Relaxed structures: P3121 BaZnO2(10-12) on P-4m2 AlInAs2(100) [zincblende (110)]

1 cell of BaZnO2(10-12) on 3 of AlInAs2(100), with [1-210] along [001]; the film is strained by +2.1% and +0.6% in the plane and −1.1% along its normal. The learned potential PET-MAD placed the film on the substrate, for up to three pairs of terminations. DFT then relaxed up to 6 Å on each side of the interface, with the rest of the substrate held and the rest of the film rigid, and the same atoms of each slab alone.

The interface (18 Al, 36 As, 21 Ba, 18 In, 42 O and 21 Zn atoms), relaxed in r2SCAN+rVV10:
156
Lattice="0 5.8982 0 -12.4194 0 0 0 0 57.6" pbc="T T F"
As -10.351 4.077 7.229
As -6.212 4.077 7.229
As -2.072 4.077 7.229
In -8.281 5.458 7.883
In -4.142 5.458 7.883
In -0.002 5.458 7.883
Al -10.348 2.947 9.41
Al -6.208 2.947 9.41
Al -2.068 2.947 9.41
As -8.278 1.599 9.475
As -4.139 1.599 9.475
As 0.001 1.599 9.475
As -10.346 4.267 11.532
As -6.206 4.267 11.532
As -2.066 4.267 11.532
In -12.415 5.884 11.57
In -8.275 5.884 11.57
In -4.136 5.884 11.57
As -8.28 1.601 13.616
As -4.14 1.601 13.616
As 0 1.601 13.616
Al -10.35 2.949 13.616
Al -6.21 2.949 13.616
Al -2.07 2.949 13.616
In -8.28 0 15.686
In -4.14 0 15.686
In 0 0 15.686
As -10.35 4.297 15.686
As -6.21 4.297 15.686
As -2.07 4.297 15.686
As -8.28 1.601 17.756
As -4.14 1.601 17.756
As 0 1.601 17.756
Al -10.35 2.949 17.756
Al -6.21 2.949 17.756
Al -2.07 2.949 17.756
In -8.28 0 19.826
In -4.14 0 19.826
In 0 0 19.826
As -10.35 4.297 19.826
As -6.21 4.297 19.826
As -2.07 4.297 19.826
As -8.28 1.601 21.895
As -4.14 1.601 21.895
As 0 1.601 21.895
Al -10.35 2.949 21.895
Al -6.21 2.949 21.895
Al -2.07 2.949 21.895
In -8.28 0 23.965
In -4.14 0 23.965
In 0 0 23.965
As -10.35 4.297 23.965
As -6.21 4.297 23.965
As -2.07 4.297 23.965
As -8.247 1.598 26.039
As -0.036 1.6 26.031
Al -10.345 2.888 25.953
Al -6.185 2.952 26.031
Al -2.099 2.969 26.049
As -4.137 1.573 26.096
As -10.313 4.333 27.883
As -6.189 4.269 28.114
As -2.132 4.313 28.147
In -12.396 5.85 28.067
In -8.236 5.876 28.091
In -4.217 0.061 28.262
Al -10.234 3.016 29.888
As -12.21 1.47 30.142
Al -1.936 2.765 30.058
Al -6.301 2.999 30.22
As -8.28 1.479 30.274
As -4.358 1.48 30.514
O -10.065 4.06 31.303
O -1.737 3.474 31.614
O -6.591 4.023 31.656
Ba -1.979 0.023 31.957
Zn -8.429 3.252 31.962
Zn -5.416 5.555 32.323
Ba -11.809 3.119 32.887
Ba -8.918 0.09 33.307
Zn -2.586 3.264 33.378
O -4.061 4.458 33.375
O -6.361 0.365 33.919
O -8.778 3.341 33.874
O -1.856 1.664 34.106
O -1.074 4.611 34.172
Ba -6.138 3.063 34.327
O -11.045 1.172 34.538
Zn -0.374 0.382 34.761
Zn -9.67 2.467 35.348
Ba -3.544 0.059 35.393
Zn -6.697 0.305 35.922
O -8.414 1.147 36.151
Ba -0.786 3.077 36.32
O -0.758 0.501 36.698
O -5.264 1.579 36.69
O -6.132 4.516 36.678
O -10.522 3.337 36.846
Ba -10.588 0.089 37.203
O -2.985 4.173 37.26
Zn -4.702 3.282 37.404
Ba -7.876 2.974 38.075
Zn -1.639 5.463 38.079
Zn -11.012 3.261 38.799
O -0.317 4.118 38.886
Ba -5.082 0.112 38.99
O -5.111 3.378 39.368
O -10.511 1.542 39.487
O -9.576 4.513 39.489
O -2.429 0.388 39.612
O -7.311 1.224 40.027
Ba -2.495 3.038 39.969
Zn -9.028 0.333 40.17
Ba -12.202 0.025 40.842
Zn -5.965 2.514 40.845
Zn -2.918 0.312 41.565
O -4.643 1.169 41.653
Ba -9.408 3.062 41.757
O -9.436 0.429 42.135
O -1.482 1.564 42.255
O -2.417 4.491 42.254
O -6.755 3.337 42.378
Ba -6.821 0.089 42.735
O -11.636 4.173 42.793
Zn -0.935 3.282 42.937
Ba -4.109 2.974 43.608
Zn -10.291 5.463 43.611
Zn -7.244 3.261 44.331
O -8.969 4.118 44.419
Ba -1.314 0.112 44.523
O -1.343 3.378 44.901
O -6.743 1.542 45.02
O -5.808 4.513 45.021
O -11.114 0.43 45.101
Ba -11.167 3.075 45.546
Zn -5.292 0.314 45.723
O -3.631 1.309 45.679
Ba -8.457 0.053 46.398
Zn -2.159 2.546 46.416
Zn -11.589 0.314 47.05
O -0.879 1.178 47.162
Ba -5.457 2.994 47.187
O -5.847 0.455 47.681
O -10.115 1.539 47.785
O -2.912 3.536 47.846
O -11.118 4.526 47.786
Ba -3.175 0.15 48.395
O -8.194 4.518 48.644
Zn -9.698 3.179 48.672
Zn -6.479 5.147 49.032
Ba -0.403 2.842 49.201
O -4.992 4.269 49.69
Zn -3.69 3.057 49.939
Ba -10.042 5.744 50.023
O -2.491 1.792 50.249
O -10.565 3.347 50.374

The strained slab of P3121 BaZnO2(10-12) alone (21 Ba, 42 O and 21 Zn atoms), relaxed in r2SCAN+rVV10:
84
Lattice="0 5.8982 0 -12.4194 0 0 0 0 32" pbc="T T F"
O -9.318 1.783 6.55
O -1.314 2.609 6.558
Zn -8.123 3.048 6.835
Ba -1.883 0.259 6.857
O -6.86 4.281 7.105
Ba -11.404 2.941 7.543
Zn -5.387 5.168 7.783
Zn -2.148 3.289 8.15
O -3.64 4.628 8.15
Ba -8.72 0.143 8.45
O -0.715 4.616 8.865
O -8.909 3.517 8.988
O -6.078 0.425 9.167
O -1.917 1.646 9.233
O -11.073 1.267 9.553
Ba -6.427 2.992 9.641
Zn -0.363 0.387 9.743
Zn -9.76 2.541 10.379
Ba -3.515 0.078 10.454
Zn -6.665 0.292 11.127
O -8.338 1.243 11.128
Ba -0.733 3.113 11.241
O -0.744 0.393 11.705
O -6.17 4.485 11.817
O -5.262 1.559 11.852
O -10.516 3.329 11.949
Ba -10.582 0.081 12.306
O -2.978 4.165 12.364
Zn -4.696 3.274 12.508
Ba -7.87 2.966 13.179
Zn -1.633 5.454 13.182
Zn -11.005 3.253 13.902
O -0.31 4.11 13.99
Ba -5.076 0.104 14.094
O -5.104 3.369 14.472
O -10.505 1.534 14.591
O -9.57 4.505 14.592
O -2.422 0.38 14.716
O -7.304 1.216 15.13
Ba -2.489 3.03 15.072
Zn -9.022 0.325 15.274
Ba -12.196 0.017 15.945
Zn -5.958 2.505 15.949
Zn -2.912 0.304 16.669
O -4.636 1.161 16.756
Ba -9.401 3.053 16.86
O -9.43 0.42 17.238
O -1.476 1.556 17.359
O -2.411 4.483 17.357
O -6.748 3.329 17.482
Ba -6.814 0.081 17.839
O -11.63 4.165 17.897
Zn -0.929 3.274 18.04
Ba -4.102 2.966 18.712
Zn -10.284 5.454 18.715
Zn -7.238 3.253 19.435
O -8.962 4.11 19.523
Ba -1.308 0.104 19.627
O -1.337 3.369 20.005
O -6.737 1.534 20.124
O -5.802 4.505 20.125
O -11.107 0.421 20.204
Ba -11.16 3.067 20.649
Zn -5.286 0.306 20.827
O -3.625 1.301 20.782
Ba -8.451 0.045 21.502
Zn -2.153 2.537 21.519
Zn -11.583 0.306 22.154
O -0.873 1.169 22.266
Ba -5.451 2.986 22.291
O -5.841 0.447 22.784
O -10.109 1.53 22.889
O -11.111 4.518 22.889
O -2.906 3.528 22.95
Ba -3.169 0.142 23.498
O -8.188 4.51 23.748
Zn -9.692 3.171 23.775
Zn -6.473 5.139 24.136
Ba -0.397 2.834 24.304
O -4.986 4.26 24.794
Zn -3.683 3.049 25.043
Ba -10.036 5.736 25.126
O -2.485 1.784 25.353
O -10.559 3.338 25.477

The interface (18 Al, 36 As, 21 Ba, 18 In, 42 O and 21 Zn atoms), relaxed in r2SCAN+rVV10:
156
Lattice="0 5.8982 0 -12.4194 0 0 0 0 57.6" pbc="T T F"
As -10.351 4.077 6.719
As -6.212 4.077 6.719
As -2.072 4.077 6.719
In -8.281 5.458 7.373
In -4.142 5.458 7.373
In -0.002 5.458 7.373
Al -10.348 2.947 8.9
Al -6.208 2.947 8.9
Al -2.068 2.947 8.9
As -8.278 1.599 8.965
As -4.139 1.599 8.965
As 0.001 1.599 8.965
As -10.346 4.267 11.022
As -6.206 4.267 11.022
As -2.066 4.267 11.022
In -12.415 5.884 11.061
In -8.275 5.884 11.061
In -4.136 5.884 11.061
As -8.28 1.601 13.106
As -4.14 1.601 13.106
As 0 1.601 13.106
Al -10.35 2.949 13.106
Al -6.21 2.949 13.106
Al -2.07 2.949 13.106
In -8.28 0 15.176
In -4.14 0 15.176
In 0 0 15.176
As -10.35 4.297 15.176
As -6.21 4.297 15.176
As -2.07 4.297 15.176
As -8.28 1.601 17.246
As -4.14 1.601 17.246
As 0 1.601 17.246
Al -10.35 2.949 17.246
Al -6.21 2.949 17.246
Al -2.07 2.949 17.246
In -8.28 0 19.316
In -4.14 0 19.316
In 0 0 19.316
As -10.35 4.297 19.316
As -6.21 4.297 19.316
As -2.07 4.297 19.316
As -8.28 1.601 21.386
As -4.14 1.601 21.386
As 0 1.601 21.386
Al -10.35 2.949 21.386
Al -6.21 2.949 21.386
Al -2.07 2.949 21.386
In -8.28 0 23.456
In -4.14 0 23.456
In 0 0 23.456
As -10.35 4.297 23.456
As -6.21 4.297 23.456
As -2.07 4.297 23.456
As -12.394 1.581 25.549
As -4.14 1.605 25.511
Al -6.222 2.949 25.521
Al -2.036 2.922 25.477
Al -10.345 2.959 25.513
As -8.281 1.59 25.553
As -1.983 4.365 27.466
In -4.15 5.825 27.53
As -10.318 4.313 27.561
As -6.266 4.293 27.591
In -12.32 0.077 27.718
In -8.306 0.084 27.709
Al -1.972 2.584 29.075
As -3.944 1.411 29.634
Al -5.951 2.891 29.592
Al -10.471 3.066 29.671
As -12.401 1.558 29.93
As -8.374 1.581 29.9
O -10.516 4.182 31.009
O -5.697 3.646 31.098
Zn -9.061 5.421 31.121
Ba -5.823 0.316 31.853
O -7.902 4.78 32.442
Ba -0.109 5.457 32.688
Zn -6.501 3.445 32.805
Ba -9.846 2.769 33.334
Zn -3.451 5.223 33.842
O -5.249 4.698 33.867
O -10.364 5.071 34.031
O -7.164 2.203 34.079
O -1.878 4.21 34.122
O -2.977 1.108 34.196
O -12.164 1.596 34.432
Zn -1.507 2.382 34.623
Ba -7.768 5.599 34.811
Zn -10.956 0.34 35.399
Ba -4.622 2.633 35.482
O -9.485 1.576 36.107
Zn -7.763 2.454 36.115
Ba -1.797 5.648 36.444
O -1.845 2.401 36.713
O -6.399 1.212 36.892
O -7.29 4.112 36.927
O -11.616 5.359 36.98
Ba -11.682 2.709 37.337
O -4.078 4.523 37.395
Zn -5.796 5.415 37.539
Zn -2.732 3.234 38.214
Ba -8.97 5.722 38.21
Zn -12.105 5.436 38.933
O -1.41 4.579 39.021
Ba -6.175 2.686 39.125
O -6.204 5.319 39.503
O -11.604 1.256 39.622
O -10.669 4.183 39.623
O -3.522 2.41 39.747
Ba -3.588 5.658 40.104
O -8.404 1.574 40.161
Zn -10.122 2.466 40.305
Zn -7.058 0.285 40.98
Ba -0.876 2.773 40.976
Zn -4.011 2.486 41.7
O -5.736 1.63 41.787
Ba -10.501 5.635 41.892
O -10.53 2.37 42.269
O -2.576 1.234 42.39
O -3.511 4.205 42.388
O -7.848 5.359 42.513
Ba -7.914 2.709 42.87
O -0.31 4.523 42.928
Zn -2.028 5.415 43.071
Zn -11.384 3.234 43.746
Ba -5.202 5.722 43.743
Zn -8.337 5.436 44.466
O -10.062 4.579 44.554
Ba -2.407 2.686 44.658
O -2.436 5.319 45.036
O -7.837 1.256 45.155
O -6.902 4.183 45.156
O -12.217 2.415 45.258
Ba -12.277 5.679 45.532
O -4.627 1.607 45.684
Zn -6.358 2.479 45.832
Zn -3.322 0.257 46.488
Ba -9.486 2.703 46.645
O -1.958 1.584 47.302
Zn -0.199 2.424 47.269
Ba -6.73 5.641 47.449
O -11.236 1.11 47.785
O -6.726 2.558 47.791
O -12.241 4.215 47.865
O -4.109 5.497 48.096
Zn -10.676 5.295 48.231
Ba -4.119 2.583 48.319
O -8.976 4.658 48.527
Ba -1.542 5.564 49.196
Zn -7.592 3.216 49.407
O -6.495 4.848 50.037
Zn -4.711 4.797 50.186
O -3.107 4.029 50.338
O -8.392 2.151 50.648
Ba -8.606 5.834 50.981

The strained slab of P3121 BaZnO2(10-12) alone (21 Ba, 42 O and 21 Zn atoms), relaxed in r2SCAN+rVV10:
84
Lattice="0 5.8982 0 -12.4194 0 0 0 0 33.6" pbc="T T F"
Ba -5.335 5.881 6.826
O -5.555 2.232 7.081
O -10.816 4.078 7.25
Zn -9.178 4.707 7.317
O -7.462 4.898 7.697
Zn -6.352 3.236 8.384
Ba -12.353 5.524 8.6
O -5.03 4.711 9.256
Ba -9.856 2.695 9.471
Zn -3.297 5.296 9.539
O -9.952 5.276 9.8
O -1.724 4.239 9.912
O -2.764 1.124 9.999
O -7.255 2.59 9.98
Ba -7.321 5.66 10.332
O -12.017 1.596 10.403
Zn -1.364 2.427 10.483
Ba -4.512 2.709 11.135
Zn -10.688 0.295 11.286
O -9.378 1.643 12.044
Zn -7.643 2.517 11.953
Ba -1.716 5.68 12.247
O -1.758 2.426 12.508
O -6.19 1.267 12.603
O -7.193 4.237 12.668
O -11.525 5.37 12.769
Ba -11.591 2.72 13.126
O -3.988 4.535 13.184
Zn -5.705 5.426 13.328
Zn -2.642 3.245 14.002
Ba -8.879 5.733 13.999
Zn -12.015 5.447 14.722
O -1.32 4.59 14.81
Ba -6.085 2.697 14.914
O -6.113 5.33 15.292
O -11.514 1.267 15.411
O -10.579 4.194 15.412
O -3.432 2.421 15.536
Ba -3.498 5.669 15.893
O -8.314 1.585 15.95
Zn -10.031 2.477 16.094
Zn -6.968 0.296 16.769
Ba -0.786 2.784 16.765
Zn -3.921 2.498 17.489
O -5.646 1.641 17.576
Ba -10.411 5.646 17.681
O -10.439 2.381 18.058
O -2.485 1.245 18.179
O -3.42 4.216 18.177
O -7.758 5.37 18.302
Ba -7.824 2.72 18.659
O -0.22 4.535 18.717
Zn -1.938 5.426 18.86
Zn -11.293 3.245 19.535
Ba -5.111 5.733 19.532
O -9.971 4.59 20.343
Zn -8.247 5.447 20.255
Ba -2.317 2.697 20.447
O -2.346 5.33 20.825
O -7.746 1.267 20.944
O -6.811 4.194 20.945
O -12.127 2.426 21.047
Ba -12.187 5.69 21.321
O -4.536 1.618 21.473
Zn -6.268 2.49 21.621
Zn -3.231 0.268 22.277
Ba -9.396 2.714 22.434
O -1.868 1.595 23.091
Zn -0.109 2.435 23.058
Ba -6.64 5.652 23.238
O -11.146 1.121 23.574
O -6.636 2.569 23.58
O -12.151 4.226 23.654
O -4.018 5.508 23.885
Zn -10.585 5.306 24.021
Ba -4.028 2.594 24.108
O -8.886 4.669 24.316
Ba -1.452 5.575 24.985
Zn -7.501 3.227 25.196
O -6.405 4.859 25.826
Zn -4.621 4.808 25.975
O -3.017 4.04 26.127
O -8.301 2.162 26.437
Ba -8.516 5.845 26.77

The interface (18 Al, 36 As, 21 Ba, 18 In, 42 O and 21 Zn atoms), relaxed in r2SCAN+rVV10:
156
Lattice="0 5.8982 0 -12.4194 0 0 0 0 57.6" pbc="T T F"
As -10.351 4.077 6.726
As -6.212 4.077 6.726
As -2.072 4.077 6.726
In -8.281 5.458 7.381
In -4.142 5.458 7.381
In -0.002 5.458 7.381
Al -10.348 2.947 8.908
Al -6.208 2.947 8.908
Al -2.068 2.947 8.908
As -8.278 1.599 8.972
As -4.139 1.599 8.972
As 0.001 1.599 8.972
As -10.346 4.267 11.03
As -6.206 4.267 11.03
As -2.066 4.267 11.03
In -12.415 5.884 11.068
In -8.275 5.884 11.068
In -4.136 5.884 11.068
As -8.28 1.601 13.113
As -4.14 1.601 13.113
As 0 1.601 13.113
Al -10.35 2.949 13.113
Al -6.21 2.949 13.113
Al -2.07 2.949 13.113
In -8.28 0 15.183
In -4.14 0 15.183
In 0 0 15.183
As -10.35 4.297 15.183
As -6.21 4.297 15.183
As -2.07 4.297 15.183
As -8.28 1.601 17.253
As -4.14 1.601 17.253
As 0 1.601 17.253
Al -10.35 2.949 17.253
Al -6.21 2.949 17.253
Al -2.07 2.949 17.253
In -8.28 0 19.323
In -4.14 0 19.323
In 0 0 19.323
As -10.35 4.297 19.323
As -6.21 4.297 19.323
As -2.07 4.297 19.323
As -8.28 1.601 21.393
As -4.14 1.601 21.393
As 0 1.601 21.393
Al -10.35 2.949 21.393
Al -6.21 2.949 21.393
Al -2.07 2.949 21.393
In -8.28 0 23.463
In -4.14 0 23.463
In 0 0 23.463
As -10.35 4.297 23.463
As -6.21 4.297 23.463
As -2.07 4.297 23.463
As -8.275 1.641 25.471
Al -10.393 2.932 25.504
Al -2.07 2.946 25.514
As -4.138 1.572 25.585
As -0.029 1.575 25.563
Al -6.191 2.961 25.552
As -10.402 4.321 27.516
In -8.348 5.891 27.476
As -2.014 4.338 27.574
As -6.248 4.264 27.678
In -4.151 5.856 27.684
In -12.356 0.115 27.757
Al -2.03 2.542 29.2
As -8.515 1.475 29.548
Al -6.287 2.638 29.589
Al -10.311 3.183 29.671
As -4.027 1.403 29.899
As -12.322 1.661 29.978
O -10.268 4.2 31.094
O -6.327 3.241 31.213
Ba -6.403 5.646 31.342
Zn -9.863 0.087 31.62
O -8.462 1.025 32.504
Ba -1.008 5.665 32.567
Zn -7.116 2.408 32.713
Ba -10.439 2.928 33.388
O -10.997 0.31 33.49
Zn -4.018 0.456 33.619
O -5.782 1.04 33.601
O -2.411 1.427 34.027
O -3.37 4.604 33.99
O -7.774 3.462 34.157
O -0.273 4.009 34.509
Zn -2.037 3.217 34.592
Ba -8.117 0.082 34.721
Zn -11.474 5.44 35.22
Ba -5.147 3.092 35.279
O -10.022 4.214 36.037
Zn -8.308 3.278 36.073
Ba -2.348 0.063 36.322
O -2.405 3.338 36.597
O -6.853 4.508 36.787
O -12.135 0.388 36.857
O -7.831 1.612 36.862
Ba -12.201 3.038 37.214
O -4.598 1.224 37.272
Zn -6.316 0.332 37.415
Ba -9.489 0.025 38.087
Zn -3.252 2.513 38.09
Zn -0.205 0.312 38.81
O -1.93 1.168 38.898
Ba -6.695 3.061 39.002
O -6.723 0.428 39.379
O -11.189 1.564 39.5
O -12.124 4.491 39.499
O -4.042 3.337 39.623
Ba -4.108 0.089 39.98
O -8.924 4.173 40.038
Zn -10.641 3.281 40.182
Ba -1.396 2.974 40.853
Zn -7.578 5.462 40.857
Zn -4.531 3.261 41.576
O -6.256 4.117 41.664
Ba -11.021 0.112 41.768
O -11.049 3.377 42.146
O -4.03 1.542 42.265
O -3.096 4.513 42.266
O -8.368 0.388 42.39
Ba -8.434 3.038 42.747
O -0.83 1.224 42.804
Zn -2.548 0.332 42.948
Ba -5.721 0.025 43.619
Zn -11.904 2.513 43.623
Zn -8.857 0.312 44.343
O -10.582 1.168 44.43
Ba -2.927 3.061 44.535
O -2.956 0.428 44.912
O -7.421 1.564 45.033
O -8.356 4.491 45.031
O -0.306 3.336 45.133
Ba -0.378 0.067 45.423
O -5.186 4.231 45.639
Zn -6.875 3.277 45.707
Zn -3.799 5.476 46.4
Ba -10.001 3.044 46.569
Zn -0.717 3.226 47.108
O -2.487 4.065 47.145
Ba -7.203 0.133 47.236
O -7.33 3.263 47.636
O -0.267 1.479 47.729
O -11.831 4.598 47.755
O -4.403 0.57 47.907
Zn -11.135 0.397 48.142
Ba -4.741 3.053 48.332
O -9.423 1.015 48.444
Ba -1.924 5.638 49.053
Zn -8.029 2.531 49.281
Zn -5.196 0.037 49.833
O -6.743 1 49.773
O -3.955 4.692 50.176
O -8.77 3.569 50.576
Ba -8.826 5.815 50.875

The strained slab of P3121 BaZnO2(10-12) alone (21 Ba, 42 O and 21 Zn atoms), relaxed in r2SCAN+rVV10:
84
Lattice="0 5.8982 0 -12.4194 0 0 0 0 33.6" pbc="T T F"
Ba -6.326 5.795 6.816
O -6.364 3.513 7.046
O -11.194 4.669 7.472
Zn -9.954 0.02 7.825
O -8.386 0.951 7.894
Zn -7.121 2.527 8.381
Ba -0.797 5.638 8.608
O -5.731 0.976 9.23
Ba -10.398 3.042 9.348
Zn -4.003 0.38 9.514
O -10.719 0.539 9.736
O -2.446 1.452 9.936
O -3.297 4.584 9.899
O -7.811 3.249 10.03
Ba -7.944 0.129 10.449
Zn -1.994 3.21 10.542
O -0.226 4.056 10.485
Ba -5.135 3.038 11.072
Zn -11.35 5.455 11.244
Zn -8.263 3.269 11.97
O -9.965 4.198 11.996
Ba -2.34 0.065 12.245
O -2.383 3.336 12.517
O -6.783 4.503 12.606
O -7.809 1.555 12.699
O -12.135 0.39 12.77
Ba -12.201 3.04 13.127
O -4.597 1.226 13.185
Zn -6.315 0.334 13.328
Ba -9.488 0.027 13.999
Zn -3.251 2.515 14.003
Zn -0.204 0.314 14.723
O -1.929 1.17 14.811
Ba -6.694 3.063 14.915
O -6.723 0.43 15.292
O -11.188 1.566 15.413
O -12.123 4.493 15.412
O -4.041 3.339 15.536
Ba -4.107 0.091 15.893
O -8.923 4.175 15.951
Zn -10.641 3.283 16.095
Ba -1.395 2.976 16.766
Zn -7.577 5.464 16.769
Zn -4.53 3.263 17.489
O -6.255 4.119 17.577
Ba -11.02 0.114 17.681
O -11.049 3.379 18.059
O -4.03 1.544 18.178
O -3.095 4.515 18.179
O -8.367 0.39 18.302
O -0.829 1.226 18.717
Ba -8.433 3.04 18.66
Zn -2.547 0.334 18.861
Ba -5.721 0.027 19.532
Zn -11.903 2.515 19.536
Zn -8.856 0.314 20.256
O -10.581 1.17 20.343
Ba -2.926 3.063 20.448
O -2.955 0.43 20.825
O -7.421 1.566 20.946
O -8.355 4.493 20.944
O -0.305 3.338 21.046
Ba -0.377 0.068 21.336
Zn -6.874 3.279 21.619
O -5.185 4.233 21.552
Zn -3.798 5.478 22.313
Ba -10 3.046 22.482
Zn -0.716 3.228 23.021
Ba -7.202 0.135 23.149
O -2.486 4.067 23.058
O -7.33 3.265 23.549
O -0.266 1.481 23.642
O -11.83 4.6 23.668
O -4.402 0.572 23.82
Zn -11.134 0.399 24.055
Ba -4.74 3.055 24.245
O -9.422 1.017 24.357
Ba -1.923 5.64 24.966
Zn -8.028 2.533 25.194
Zn -5.195 0.039 25.746
O -6.742 1.002 25.686
O -3.954 4.694 26.089
O -8.769 3.571 26.489
Ba -8.825 5.816 26.788
